Relaxed structures: P63/mmc Cd(10-10) on F-43m LiZnN(110)

5 cells of Cd(10-10) on 5 of LiZnN(110), with [2-423] along [1-11]; the film is strained by +3.4% and −2.3% in the plane and −0.5% along its normal. The learned potential PET-MAD placed the film on the substrate, for up to three pairs of terminations. DFT then relaxed up to 6 Å on each side of the interface, with the rest of the substrate held and the rest of the film rigid, and the same atoms of each slab alone.

The interface (Cd50Li65N65Zn65), relaxed in r2SCAN+rVV10:
245
Lattice="-6.8727 4.8597 0 -3.4364 -9.7195 0 0 0 48" pbc="T T F"
Li -6.876 -4.857 6.941
Li -3.439 -4.857 6.941
Li -6.876 0.002 6.941
Li -3.439 0.002 6.941
Li -0.003 0.002 6.941
N -5.152 -6.1 7.299
N -8.588 -1.24 7.299
N -5.152 -1.24 7.299
N -1.715 -1.24 7.299
N -5.152 3.62 7.299
Zn -6.872 -7.07 7.457
Zn -3.436 -7.07 7.457
Zn -6.872 -2.211 7.457
Zn -3.436 -2.211 7.457
Zn -6.872 2.649 7.457
N -3.436 -8.512 8.922
Zn -8.592 -4.88 8.897
Zn -5.156 -4.88 8.897
N -6.872 -3.652 8.922
N -3.436 -3.652 8.922
Zn -8.592 -0.02 8.897
Zn -5.156 -0.02 8.897
Zn -1.72 -0.02 8.897
N -6.872 1.207 8.922
N -3.436 1.207 8.922
Li -5.154 -7.34 9.036
Li -8.59 -2.48 9.036
Li -5.154 -2.48 9.036
Li -1.718 -2.48 9.036
Li -5.154 2.38 9.036
Li -3.437 -9.715 10.655
Zn -6.872 -7.274 10.694
Zn -3.435 -7.274 10.694
N -8.59 -6.074 10.684
N -5.154 -6.074 10.684
Li -6.873 -4.855 10.655
Li -3.437 -4.855 10.655
Zn -6.872 -2.414 10.694
Zn -3.435 -2.414 10.694
N -8.59 -1.214 10.684
N -5.154 -1.214 10.684
N -1.717 -1.214 10.684
Li -6.873 0.005 10.655
Li -3.437 0.005 10.655
Zn -6.872 2.446 10.694
N -3.436 -8.505 12.381
Li -5.154 -7.29 12.381
Zn -8.591 -4.86 12.381
Zn -5.154 -4.86 12.381
Zn -1.718 -4.86 12.381
N -6.873 -3.645 12.381
N -3.436 -3.645 12.381
Li -8.591 -2.43 12.381
Li -5.154 -2.43 12.381
Li -1.718 -2.43 12.381
Zn -5.154 0 12.381
Zn -1.718 0 12.381
N -6.873 1.215 12.381
N -3.436 1.215 12.381
Li -5.154 2.43 12.381
Zn -3.436 -7.29 14.099
N -5.154 -6.075 14.099
Li -6.873 -4.86 14.099
Li -3.436 -4.86 14.099
Zn -6.873 -2.43 14.099
Zn -3.436 -2.43 14.099
N -8.591 -1.215 14.099
N -5.154 -1.215 14.099
N -1.718 -1.215 14.099
Li -6.873 0 14.099
Li -3.436 0 14.099
Li 0 0 14.099
Zn -6.873 2.43 14.099
Zn -3.436 2.43 14.099
N -5.154 3.645 14.099
N -3.436 -8.505 15.817
Li -5.154 -7.29 15.817
Zn -8.591 -4.86 15.817
Zn -5.154 -4.86 15.817
Zn -1.718 -4.86 15.817
N -6.873 -3.645 15.817
N -3.436 -3.645 15.817
Li -8.591 -2.43 15.817
Li -5.154 -2.43 15.817
Li -1.718 -2.43 15.817
Zn -5.154 0 15.817
Zn -1.718 0 15.817
N -6.873 1.215 15.817
N -3.436 1.215 15.817
Li -5.154 2.43 15.817
Zn -3.436 -7.29 17.535
N -5.154 -6.075 17.535
Li -6.873 -4.86 17.535
Li -3.436 -4.86 17.535
Zn -6.873 -2.43 17.535
Zn -3.436 -2.43 17.535
N -8.591 -1.215 17.535
N -5.154 -1.215 17.535
N -1.718 -1.215 17.535
Li -6.873 0 17.535
Li -3.436 0 17.535
Li 0 0 17.535
Zn -6.873 2.43 17.535
Zn -3.436 2.43 17.535
N -5.154 3.645 17.535
N -3.436 -8.505 19.254
Li -5.154 -7.29 19.254
Zn -8.591 -4.86 19.254
Zn -5.154 -4.86 19.254
Zn -1.718 -4.86 19.254
N -6.873 -3.645 19.254
N -3.436 -3.645 19.254
Li -8.591 -2.43 19.254
Li -5.154 -2.43 19.254
Li -1.718 -2.43 19.254
Zn -5.154 0 19.254
Zn -1.718 0 19.254
N -6.873 1.215 19.254
N -3.436 1.215 19.254
Li -5.154 2.43 19.254
Zn -3.436 -7.29 20.972
N -5.154 -6.075 20.972
Li -6.873 -4.86 20.972
Li -3.436 -4.86 20.972
Zn -6.873 -2.43 20.972
Zn -3.436 -2.43 20.972
N -8.591 -1.215 20.972
N -5.154 -1.215 20.972
N -1.718 -1.215 20.972
Li -6.873 0 20.972
Li -3.436 0 20.972
Li 0 0 20.972
Zn -6.873 2.43 20.972
Zn -3.436 2.43 20.972
N -5.154 3.645 20.972
N -3.436 -8.505 22.69
Li -5.154 -7.29 22.69
Zn -8.591 -4.86 22.69
Zn -5.154 -4.86 22.69
Zn -1.718 -4.86 22.69
N -6.873 -3.645 22.69
N -3.436 -3.645 22.69
Li -8.591 -2.43 22.69
Li -5.154 -2.43 22.69
Li -1.718 -2.43 22.69
Zn -5.154 0 22.69
Zn -1.718 0 22.69
N -6.873 1.215 22.69
N -3.436 1.215 22.69
Li -5.154 2.43 22.69
Zn -6.868 -7.281 24.4
Zn -3.438 -7.282 24.398
N -5.154 -6.078 24.392
Li -6.875 -4.859 24.403
Li -3.434 -4.861 24.408
Zn -6.88 -2.422 24.394
Zn -3.435 -2.421 24.397
N -8.594 -1.217 24.389
N -5.153 -1.218 24.385
N -1.717 -1.218 24.392
Li -6.876 -0.002 24.405
Li -3.435 0 24.403
Li -0.002 -0.002 24.402
Zn -6.868 2.436 24.393
N -5.154 3.641 24.386
N -3.441 -8.507 26.145
Li -5.146 -7.309 26.11
Zn -8.598 -4.854 26.111
Zn -5.158 -4.857 26.115
Zn -1.717 -4.857 26.125
N -3.438 -3.653 26.139
N -6.878 -3.649 26.119
Li -5.167 -2.454 26.08
Li -1.7 -2.458 26.09
Li -8.604 -2.446 26.098
Zn -5.152 0.002 26.111
Zn -1.717 0.003 26.117
N -6.867 1.206 26.129
N -3.432 1.211 26.144
Li -5.152 2.411 26.091
N -5.159 -6.1 27.724
N -5.155 -1.264 27.693
N -1.708 -1.274 27.702
N -8.592 -1.239 27.714
N -5.154 3.614 27.7
Zn -6.872 -7.221 27.809
Zn -3.43 -7.236 27.84
Zn -6.88 -2.373 27.79
Zn -3.441 -2.36 27.765
Zn -6.851 2.463 27.813
Li -6.884 -4.855 27.872
Li -3.455 -4.87 27.91
Li -6.851 -0.029 27.901
Li -3.445 0.002 27.9
Li -0.01 -0.02 27.898
Cd -8.551 -5.798 30.001
Cd -5.204 -5.825 30.023
Cd -1.767 -1.166 29.978
Cd -5 -1.115 30.019
Cd -8.69 -0.901 30.019
Cd -7.061 -3.345 30.327
Cd -6.505 1.37 30.37
Cd -3.507 -8.32 30.457
Cd -3.44 1.379 30.49
Cd -3.496 -3.52 30.646
Cd -6.853 -1.218 32.442
Cd -5.327 -7.197 32.682
Cd -5.944 -4.335 32.703
Cd -1.185 -3.26 32.724
Cd -1.207 -0.326 32.661
Cd -5.194 3.423 33.018
Cd -3.045 -5.383 33.335
Cd -9.016 -3.362 33.267
Cd -3.932 -2.194 33.34
Cd -4.518 0.656 33.319
Cd -5.838 -5.724 35.202
Cd -6.525 -2.808 35.202
Cd -1.027 -1.837 35.202
Cd -7.212 0.107 35.202
Cd -1.714 1.079 35.202
Cd -2.745 -6.696 36.058
Cd -8.93 -4.752 36.058
Cd -3.432 -3.78 36.058
Cd -4.119 -0.865 36.058
Cd -4.807 2.051 36.058
Cd -5.492 -7.184 37.909
Cd -6.18 -4.268 37.909
Cd -6.867 -1.352 37.909
Cd -1.369 -0.38 37.909
Cd -7.554 1.564 37.909
Cd -3.09 -5.245 38.578
Cd -9.275 -3.301 38.578
Cd -3.777 -2.329 38.578
Cd -4.464 0.587 38.578
Cd -5.152 3.503 38.578
Cd -5.848 -5.738 40.705
Cd -6.535 -2.822 40.705
Cd -1.037 -1.85 40.705
Cd -7.223 0.093 40.705
Cd -1.725 1.065 40.705
Cd -2.76 -6.71 41.203
Cd -8.946 -4.766 41.203
Cd -3.447 -3.794 41.203
Cd -4.135 -0.878 41.203
Cd -4.822 2.038 41.203

The strained slab of P63/mmc Cd(10-10) alone (Cd50), relaxed in r2SCAN+rVV10:
50
Lattice="-6.8727 4.8597 0 -3.4364 -9.7195 0 0 0 25.6" pbc="T T F"
Cd -6.806 -5.928 7.226
Cd -7.487 -3.012 7.224
Cd -1.996 -2.039 7.226
Cd -8.173 -0.094 7.224
Cd -2.681 0.877 7.226
Cd -3.597 -6.938 7.423
Cd -9.792 -4.995 7.424
Cd -4.294 -4.025 7.414
Cd -4.983 -1.107 7.411
Cd -5.667 1.809 7.422
Cd -5.748 -7.247 9.794
Cd -6.443 -4.332 9.797
Cd -7.129 -1.416 9.797
Cd -1.64 -0.447 9.799
Cd -7.824 1.498 9.798
Cd -3.279 -5.354 10.34
Cd -9.465 -3.412 10.339
Cd -3.971 -2.436 10.337
Cd -4.652 0.483 10.341
Cd -5.34 3.394 10.339
Cd -5.769 -5.73 12.321
Cd -6.456 -2.815 12.321
Cd -0.958 -1.843 12.321
Cd -7.143 0.101 12.321
Cd -1.645 1.073 12.321
Cd -2.676 -6.702 13.178
Cd -8.862 -4.758 13.178
Cd -3.363 -3.786 13.178
Cd -4.051 -0.871 13.178
Cd -4.738 2.045 13.178
Cd -5.424 -7.19 15.028
Cd -6.111 -4.274 15.028
Cd -6.798 -1.358 15.028
Cd -1.3 -0.386 15.028
Cd -7.486 1.558 15.028
Cd -3.021 -5.251 15.697
Cd -9.207 -3.307 15.697
Cd -3.708 -2.335 15.697
Cd -4.396 0.581 15.697
Cd -5.083 3.497 15.697
Cd -5.78 -5.744 17.825
Cd -6.467 -2.828 17.825
Cd -0.969 -1.856 17.825
Cd -7.154 0.087 17.825
Cd -1.656 1.059 17.825
Cd -2.691 -6.716 18.322
Cd -8.877 -4.772 18.322
Cd -3.379 -3.8 18.322
Cd -4.066 -0.884 18.322
Cd -4.753 2.032 18.322
